Relaxed structures: amorphous Ge21Sb13Te66

A learned potential made each cell by melting and quenching, and DFT then relaxed it at 0 K.

A cell of the glass, with its volume free (Ge21Sb12Te65), relaxed in r2SCAN+rVV10:
98
Lattice="14.914 0 0 0 14.914 0 0 0 14.914" pbc="T T T"
Te 11.36 1.225 0.239
Ge 12.894 6.542 0.153
Te 0.404 14.845 0.357
Te 3.273 4.028 0.554
Te 7.517 3.29 0.691
Ge 8.64 9.451 0.789
Te 14.634 5.015 1.366
Te 4.871 6.845 1.69
Te 12.367 8.263 2.054
Te 7.349 14.069 2.149
Ge 6.938 5.315 2.295
Te 4.066 1.418 2.382
Te 1.811 8.848 2.401
Sb 14.361 10.772 2.431
Te 9.277 6.472 2.566
Sb 11.995 3.279 2.714
Te 12.405 13.241 2.71
Te 10.392 11.257 2.776
Te 5.947 9.137 2.897
Te 1.438 12.786 3.132
Ge 6.734 1.863 3.174
Sb 14.866 6.862 3.548
Te 14.079 1.611 3.568
Te 9.755 1.915 3.936
Ge 8.692 12.869 4.074
Te 2.019 4.8 4.187
Te 4.627 12.371 4.153
Sb 8.363 8.581 4.306
Te 6.268 4.268 4.626
Sb 2.333 10.662 4.828
Te 12.408 5.142 5.013
Sb 9.131 4.405 5.334
Te 2.401 0.88 5.401
Ge 11.18 9.474 5.463
Te 6.986 11.512 5.597
Te 13.929 9.598 5.744
Ge 0.267 14.015 5.771
Te 10.259 14.004 5.836
Te 6.421 0.608 5.888
Sb 14.451 3.417 5.955
Te 3.833 7.969 6.223
Ge 4.223 14.051 6.393
Ge 2.452 5.766 6.558
Te 7.853 7.055 6.636
Te 10.132 11.409 7.06
Te 1.826 12.362 7.426
Te 12.582 1.969 7.69
Te 8.942 2.736 7.745
Te 4.125 4.075 7.7
Te 10.524 7.889 7.73
Te 0.218 5.958 7.799
Ge 2.185 2.172 7.86
Te 12.667 13.049 8.145
Sb 14.415 10.78 8.274
Te 14.636 0.201 8.352
Ge 6.164 1.494 8.471
Ge 3.768 8.628 8.751
Te 3.634 0.453 9.294
Te 7.228 13.88 9.327
Te 4.562 11.03 9.642
Te 12.113 9.152 9.828
Te 1.359 8.411 9.862
Sb 9.949 14.685 9.891
Ge 9.623 3.871 9.994
Te 12.089 4.726 9.969
Te 5.494 7.08 9.972
Te 8.461 9.709 10.323
Te 0.552 3.368 10.39
Sb 3.1 4.926 10.764
Ge 2.41 10.483 11.196
Ge 11.83 7.006 11.298
Te 8.102 5.36 11.399
Te 0.834 12.583 11.397
Te 4.531 2.547 11.469
Te 13.227 0.218 11.706
Te 9.306 1.832 11.667
Sb 6.063 9.307 11.747
Te 5.83 13.371 11.659
Te 10.715 13.005 12.118
Sb 0.892 1.187 12.432
Ge 9.189 10.909 12.485
Ge 12.048 2.509 12.711
Ge 9.746 6.98 12.804
Te 13.956 7.328 12.785
Te 14.82 3.681 13.184
Te 2.837 5.972 13.44
Te 3.138 9.501 13.536
Te 7.373 7.571 14.006
Te 10.841 9.567 14.006
Ge 1.173 12.675 14.041
Ge 5.236 2.944 14.072
Te 10.809 5.108 14.402
Te 7.421 11.558 14.36
Te 3.689 12.066 14.444
Te 14.344 10.861 14.524
Te 4.869 0.414 14.847
Te 9.232 13.981 14.761
Ge 12.775 13.744 14.878

A cell of the glass, with its volume free (Ge21Sb14Te67), relaxed in r2SCAN+rVV10:
102
Lattice="15.2451 0 0 0 15.2451 0 0 0 15.2451" pbc="T T T"
Sb 14.379 15.19 0.009
Te 10.15 6.124 0.147
Te 11.966 11.283 0.2
Te 11.782 3.022 0.275
Te 6.349 10.58 0.338
Te 9.309 1.931 0.968
Te 8.091 13.621 1.34
Ge 0.852 9.138 1.391
Te 14.188 12.558 1.391
Sb 4.762 8.819 1.941
Te 1.929 14.299 1.94
Te 6.828 5.47 2.018
Te 11.627 7.757 2.063
Ge 4.189 12.901 2.215
Te 3.171 2.988 2.421
Sb 10.586 14.372 2.518
Te 14.74 4.882 2.602
Ge 12.895 3.102 2.666
Sb 8.906 10.637 2.675
Te 5.299 1.175 2.871
Te 3.154 10.68 3.238
Te 13.619 0.699 3.327
Te 2.155 6.983 3.406
Ge 6.366 13.731 3.44
Te 11.287 11.887 3.822
Te 9.43 8.086 3.873
Sb 7.193 3.553 4.205
Ge 4.577 4.188 4.309
Ge 12.929 6.173 4.424
Te 13.926 9.14 4.406
Te 11.218 3.825 4.526
Sb 1.302 0.1 4.564
Te 7.229 11.447 4.823
Te 9.396 15.207 4.949
Te 4.602 6.706 5.04
Te 14.955 13.141 5.344
Ge 0.641 7.713 5.409
Ge 4.856 0.924 5.526
Te 3.652 13.924 5.856
Ge 9.617 12.645 5.979
Sb 12.095 1.456 6.162
Te 7.207 5.588 6.224
Te 3.401 2.975 6.388
Te 14.984 5.395 6.361
Ge 12.023 9.696 6.428
Te 6.974 1.427 6.908
Te 14.92 1.767 7.155
Te 11.42 7.205 7.311
Te 1.908 8.882 7.344
Ge 14.659 14.466 7.597
Te 5.539 8.759 7.729
Ge 5.733 3.756 7.928
Te 12.063 14.055 8.047
Te 10.556 3.032 8.149
Ge 13.736 6.677 8.288
Te 13.45 10.717 8.515
Te 8.371 9.841 8.823
Te 8.482 13.657 8.829
Ge 2.983 0.076 8.936
Ge 15.036 8.721 8.868
Te 3.367 5.502 9.302
Te 1.06 13.467 9.3
Ge 5.503 6.97 9.644
Te 4.084 10.387 9.653
Te 7.727 5.765 10.047
Ge 12.038 3.333 10.236
Sb 10.134 11.628 10.17
Ge 6.755 11.773 10.198
Te 13.994 5.122 10.382
Sb 9.114 0.662 10.518
Te 1.776 2.101 10.563
Ge 11.684 14.885 10.6
Te 6.452 2.744 10.758
Te 4.405 13.852 10.801
Te 13.562 1.379 10.95
Te 0.698 8.326 11.344
Sb 3.935 3.899 11.612
Te 11.4 8.262 11.739
Sb 8.418 8.446 11.737
Te 5.025 8.499 11.758
Te 1.786 10.83 11.8
Ge 5.662 0.562 11.996
Te 10.225 4.007 12.014
Te 8.477 11.301 12.485
Te 12.063 13.026 12.459
Te 0.445 14.243 12.942
Te 7.93 14.813 12.868
Ge 1.768 1.236 13.017
Sb 12.08 5.916 13.11
Te 1.382 5.177 13.306
Te 5.579 5.882 13.294
Sb 13.607 9.848 13.539
Te 4.181 1.392 14.065
Te 11.756 15.17 14.222
Te 0.417 2.859 14.613
Te 8.361 8.149 14.743
Te 0.731 11.264 14.687
Te 4.499 12.519 14.869
Te 2.944 8.507 14.956
Te 7.453 3.713 15.19
Sb 3.442 5.684 15.17
Te 14.131 7.632 15.239

A cell of the glass, with its volume free (Ge21Sb12Te65), relaxed in r2SCAN+rVV10:
98
Lattice="14.9468 0 0 0 14.9468 0 0 0 14.9468" pbc="T T T"
Sb 3.395 12.815 0.191
Sb 10.371 13.624 0.222
Te 10.119 6.649 0.281
Te 12.783 4.395 0.494
Te 13.802 12.05 0.543
Te 7.221 1.43 0.561
Te 2.099 9.865 1.113
Sb 2.254 3.422 1.176
Te 5.96 12.36 1.246
Te 6.966 8.902 1.381
Te 9.495 10.487 1.605
Te 13.194 8.256 1.713
Te 11.027 2.692 1.953
Te 12.532 14 2.063
Te 8.92 0.075 2.239
Ge 4.667 7.163 2.328
Te 2.205 5.961 2.399
Ge 8.628 7.1 2.373
Ge 0.722 11.728 2.371
Te 7.59 4.769 2.836
Te 2.332 13.691 2.806
Ge 12.281 10.465 2.98
Te 0.502 2.467 3.251
Sb 13.64 5.984 3.286
Te 4.514 1.857 3.359
Te 3.43 9.368 3.484
Ge 4.893 11.995 3.711
Ge 9.675 7.577 4.62
Te 14.564 11.048 4.575
Te 5.769 5.99 4.652
Te 6.856 1.603 4.831
Te 11.242 5.479 4.94
Ge 2.424 2.082 4.989
Te 7.049 13.659 5.04
Te 7.024 10.538 5.053
Te 11.107 9.656 5.31
Sb 13.995 14.48 5.45
Te 12.515 2.058 5.618
Te 0.01 7.212 5.606
Te 10.312 0.312 5.706
Ge 14.781 4.48 6.184
Te 7.867 7.207 6.511
Te 3.71 7.752 6.538
Te 1.539 0.199 6.581
Te 3.489 11.96 6.61
Te 2.496 4.159 6.664
Ge 5.137 9.94 6.777
Sb 12.459 7.422 7.129
Ge 5.536 13.554 7.205
Te 5.045 1.133 7.617
Te 9.214 3.456 7.752
Ge 8.758 0.746 7.892
Te 13.728 13.907 8.22
Sb 11.917 11.669 8.436
Te 9.757 8.933 8.523
Te 13.866 5.169 8.64
Te 14.04 9.659 8.601
Sb 12.273 2.74 9.003
Te 5.359 4.626 9.028
Ge 4.505 7.126 9.016
Te 6.958 12.536 9.126
Te 5.858 9.687 9.362
Ge 2.825 3.762 9.533
Te 2.089 12.45 9.521
Te 10.654 14.818 9.68
Te 3.297 1.035 9.825
Te 2.009 6.991 9.947
Ge 8.955 3.874 10.289
Te 14.567 1.768 10.502
Te 7.802 6.171 10.827
Sb 3.277 10.227 10.812
Ge 9.798 7.921 10.904
Ge 13.277 9.532 11.175
Te 11.861 11.734 11.252
Te 11.266 3.903 11.436
Te 7.336 2.188 11.474
Sb 5.499 14.158 11.644
Te 12.211 7.185 11.686
Ge 9.206 0.357 11.777
Te 0.791 13.005 11.95
Te 14.907 4.053 12.051
Ge 2.739 6.497 12.447
Ge 1.695 0.549 12.483
Te 8.729 9.531 12.685
Te 4.929 11.567 12.671
Te 0.425 9.712 12.838
Te 3.561 4.064 12.895
Te 7.998 13.346 12.93
Te 4.665 8.133 12.961
Te 11.111 0.983 13.521
Te 4.073 0.457 13.94
Te 0.622 7.085 13.881
Sb 7.277 7.057 13.886
Ge 10.845 9.226 14.534
Te 14.907 0.565 14.561
Sb 9.36 3.027 14.628
Ge 0.005 3.134 14.575
Te 5.6 4.629 14.792

A cell of the glass, with its volume free (Ge21Sb14Te67), relaxed in r2SCAN+rVV10:
102
Lattice="15.2091 0 0 0 15.2091 0 0 0 15.2091" pbc="T T T"
Sb 7.204 8.072 0.024
Te 14.486 9.958 0.248
Te 2.49 1.654 0.298
Te 7.175 10.83 0.309
Ge 1.416 8.526 0.476
Te 3.516 10.069 0.499
Te 5.318 4.438 0.932
Sb 1.309 12.079 0.91
Te 0.443 4.319 1.416
Te 14.518 14.12 1.386
Te 4.782 7.154 1.485
Sb 11.174 14.035 1.635
Te 3.997 13.468 1.791
Te 9.312 2.614 1.899
Te 11.518 11.255 1.87
Ge 13.289 3.361 2.053
Sb 11.059 4.914 2.532
Te 8.35 14.165 2.46
Sb 8.625 10.953 2.819
Ge 2.712 0.459 2.881
Te 1.305 7.774 3.036
Te 12.228 7.821 3.006
Te 8.694 8.018 2.998
Ge 4.965 3.833 3.439
Ge 3.314 9.767 3.411
Sb 14.385 9.765 3.417
Te 5.275 1.253 3.528
Te 14.299 1.424 3.575
Te 1.496 11.745 3.866
Sb 6.126 8.086 4.234
Te 2.582 4.324 4.442
Te 6.129 11.287 4.599
Sb 8.414 0.788 4.69
Te 11.115 0.009 5.066
Te 6.449 5.227 5.115
Te 10.262 4.509 5.176
Te 14.372 5.194 5.358
Te 10.441 11.298 5.376
Sb 11.357 8.433 5.617
Ge 2.957 1.829 5.781
Ge 14.208 2.643 5.857
Te 3.459 13.961 5.97
Te 3.258 8.018 6.179
Te 14.034 9.194 6.345
Te 14.212 13.603 6.381
Ge 4.025 5.373 6.583
Te 7.631 8.248 6.848
Sb 7.908 11.198 6.82
Te 7.663 14.487 7.021
Te 11.882 1.736 7.11
Te 12.205 5.582 7.13
Te 4.996 2.566 7.459
Ge 12.536 11.559 7.537
Te 0.776 1.947 7.668
Ge 5.165 8.404 7.907
Sb 1.409 13.911 7.935
Te 2.162 10.929 8.014
Sb 5.089 15.04 8.057
Te 10.858 13.637 8.628
Ge 13.245 15.012 8.623
Te 8.248 3.959 9.002
Te 4.906 10.79 8.984
Te 10.471 9.607 9.229
Te 9.928 6.132 9.31
Te 14.304 5.768 9.415
Te 2.065 6.057 9.465
Te 5.164 6.38 9.54
Ge 7.804 9.91 9.788
Te 14.334 11.952 9.956
Ge 0.688 9.683 10.067
Te 2.506 1.48 10.421
Ge 10.612 11.871 10.555
Te 12.032 2.962 10.722
Ge 9.398 2.786 10.971
Te 13.574 7.828 11.085
Ge 2.378 4.028 11.153
Te 8.475 0.393 11.26
Te 7.661 7.51 11.341
Sb 2.581 13.111 11.365
Te 8.228 11.877 11.562
Te 12.53 0.407 11.811
Te 2.211 10.421 12.165
Te 12.642 12.085 12.213
Te 4.97 1.695 12.262
Te 4.652 4.491 12.395
Sb 11.5 6.212 12.373
Te 0.205 3.427 12.499
Te 4.957 13.679 12.803
Te 5.549 8.561 12.885
Te 9.861 8.429 13.039
Ge 10.22 0.239 13.145
Te 8.92 4.104 13.245
Te 0.695 13.426 13.435
Te 1.916 6.856 13.798
Ge 15.086 5.328 14.279
Te 10.15 13.149 14.354
Ge 0.097 0.573 14.628
Ge 10.187 2.281 14.66
Te 6.462 1.463 14.809
Te 12.814 2.422 14.821
Te 12.837 6.533 14.895
Ge 4.394 15.084 14.99

A cell of the glass, with its volume free (Ge21Sb12Te65), relaxed in r2SCAN+rVV10:
98
Lattice="15.0731 0 0 0 15.0731 0 0 0 15.0731" pbc="T T T"
Ge 1.47 0.685 0.101
Ge 11.48 3.117 0.14
Te 14.289 2.083 0.17
Te 10.428 11.904 0.171
Ge 5.768 0.948 0.351
Te 5.227 5.778 0.371
Ge 12.034 9.934 0.555
Ge 2.875 12.564 0.63
Te 1.369 4.926 1
Sb 4.711 8.612 0.974
Sb 6.925 11.927 1.329
Te 12.628 5.992 1.372
Ge 0.562 11.716 1.368
Te 9.479 3.529 1.882
Te 13.645 13.376 2.016
Ge 3.554 5.3 2.307
Te 8.802 7.564 2.322
Ge 14.593 8.124 2.37
Te 2.452 14.721 2.352
Te 4.444 11.404 2.667
Ge 10.577 5.661 2.938
Te 12.154 9.328 3.117
Sb 14.97 4.145 3.229
Ge 15.008 0.344 3.319
Te 4.289 3.057 3.37
Te 6.889 14.679 3.402
Te 11.686 1.484 3.553
Te 0.935 10.376 3.68
Te 6.545 6.96 3.808
Te 3.035 7.238 4.065
Te 8.094 10.837 4.386
Sb 13.514 11.575 4.508
Te 0.335 6.615 4.669
Te 2.007 2.967 4.903
Sb 6.076 12.655 5.241
Sb 8.915 0.165 5.31
Te 8.207 3.53 5.329
Te 11.907 5.401 5.303
Te 10.801 13.001 5.45
Ge 10.806 3.068 5.472
Ge 12.408 15.07 5.652
Te 14.886 14.349 5.864
Sb 6.952 8.744 6.046
Te 9.548 7.66 6.385
Te 13.028 9.231 6.501
Te 3.67 9.975 6.981
Te 3.313 13.891 7.112
Ge 8.463 5.414 7.17
Te 0.847 9.871 7.165
Te 7.303 14.336 7.406
Te 11.471 1.602 7.542
Te 14.857 3.022 7.897
Te 4.203 2.987 7.969
Te 6.248 6.208 8.233
Te 2.681 6.559 8.291
Te 9.682 10.652 8.547
Ge 4.06 11.901 8.629
Ge 12.267 10.287 8.714
Ge 3.665 0.647 8.921
Ge 1.981 4.132 8.872
Sb 10.332 13.366 9.042
Te 6.641 11.488 9.072
Te 9.838 4.474 9.188
Te 13.585 4.941 9.417
Te 13.076 12.642 9.471
Te 7.988 2.45 9.55
Te 0.925 8.325 9.552
Ge 7.982 7.685 9.901
Te 5.682 9.153 10.33
Te 1.564 0.633 10.452
Te 5.631 14.945 10.485
Te 12.821 8.518 10.588
Te 2.849 11.704 10.97
Te 12.736 0.604 11.409
Sb 5.742 2.888 11.39
Te 2.006 3.817 11.506
Te 9.237 13.254 11.744
Sb 13.652 3.652 11.979
Te 5.232 5.736 12.038
Te 10.469 9.464 11.972
Sb 9.954 1.171 12.187
Te 1.706 6.484 12.343
Te 7.815 6.498 12.341
Sb 3.331 14.378 12.294
Ge 5.17 10.802 12.57
Te 10.892 4.108 12.717
Ge 11.489 12.044 12.709
Te 14.103 6.329 13.104
Te 7.316 2.46 13.72
Te 0.72 13.725 13.68
Te 3.12 9.593 13.887
Ge 13.111 14.933 14.027
Te 3.56 1.894 14.063
Te 6.028 13.589 14.177
Te 11.05 7.849 14.378
Te 14.452 10.081 14.665
Te 7.097 9.505 14.833
Te 10.437 0.576 14.937

A cell of the glass, with its volume free (Ge21Sb14Te67), relaxed in r2SCAN+rVV10:
102
Lattice="15.1506 0 0 0 15.1506 0 0 0 15.1506" pbc="T T T"
Ge 2.13 2.29 0.028
Te 2.78 4.872 0.369
Te 4.574 8.082 0.448
Te 11.179 10.014 0.465
Te 0.125 13.888 0.479
Te 13.661 4.263 0.658
Sb 6.848 10.056 0.743
Te 4.305 12.094 0.743
Te 3.941 0.564 0.792
Sb 11.922 2.037 0.836
Sb 13.741 9.096 1.542
Te 8.386 12.611 1.483
Te 6.587 3.534 1.582
Te 9.226 8.293 1.554
Te 2.528 10.135 1.677
Te 0.31 1.836 1.821
Ge 6.649 0.885 1.864
Ge 4.206 4.001 2.563
Te 12.164 13.701 2.799
Ge 10.577 11.466 2.916
Te 12.402 6.974 3.078
Sb 3.057 1.846 3.728
Te 5.974 9.984 3.69
Te 8.975 1.122 3.789
Te 7.372 6.041 3.815
Ge 7.378 12.241 3.847
Te 1.424 13.081 3.917
Sb 10.246 3.643 4.033
Te 5.489 14.034 4.023
Te 4.37 6.168 4.129
Te 1.311 7.356 4.11
Ge 14.483 5.359 4.272
Te 11.771 9.12 4.833
Te 14.03 10.76 4.873
Te 14.679 14.899 4.936
Ge 10.826 14.545 4.956
Te 12.697 2.507 5.05
Sb 7.842 8.408 5.222
Te 5.339 2.376 5.391
Te 1.48 3.543 5.522
Te 9.269 12.308 5.625
Te 3.081 10.036 6.206
Ge 2.454 12.542 6.23
Ge 0.443 7.855 6.609
Te 9.78 4.621 6.66
Te 4.679 13.833 6.693
Te 13.561 6.133 6.759
Sb 3.92 4.411 6.853
Te 7.738 0.716 7.004
Te 1.115 0.848 6.984
Te 5.796 7.776 7.1
Ge 15.079 10.273 7.343
Ge 11.55 2.791 7.398
Sb 5.538 10.646 7.445
Ge 10.203 0.775 7.91
Te 0.715 13.217 8.075
Te 11.663 13.745 8.15
Te 2.219 6.818 8.281
Te 9.139 8.251 8.625
Te 12.615 10.399 8.596
Sb 0.24 4.707 8.754
Te 6.703 4.473 8.945
Te 2.758 2.898 9.285
Te 13.166 2.464 9.397
Ge 7.239 14.966 9.394
Te 8.043 12.358 9.496
Sb 11.712 7.455 9.593
Te 4.417 10.602 10.021
Te 4.804 0.129 10.123
Sb 6.973 7.122 10.154
Te 10.415 4.938 10.434
Ge 10.253 13.599 10.393
Te 9.429 0.991 10.543
Ge 4.729 4.029 10.606
Ge 1.864 12.521 10.604
Te 0.946 9.953 10.858
Te 14.607 6.117 11.099
Te 14.514 13.898 11.116
Ge 9.594 10.345 11.274
Sb 13.386 10.943 11.369
Ge 6.155 12.001 11.606
Te 3.902 6.253 11.726
Sb 12.689 4.217 12.041
Te 11.573 8.625 12.192
Te 8.522 6.025 12.365
Te 10.791 12.453 12.639
Te 1.336 1.86 12.73
Te 5.745 2.774 12.704
Te 7.373 9.845 12.734
Ge 4.474 0.112 12.996
Te 3.405 12.398 13.234
Te 7.055 14.267 13.195
Te 12.328 0.913 13.44
Ge 14.759 15.138 13.39
Ge 4.9 5.017 13.812
Sb 1.614 9.849 13.923
Te 11.696 5.814 14.361
Te 14.435 11.469 14.483
Te 14.842 7.671 14.554
Te 9.793 3.454 14.667
Te 6.811 6.466 14.841
Te 8.552 0.666 15.089
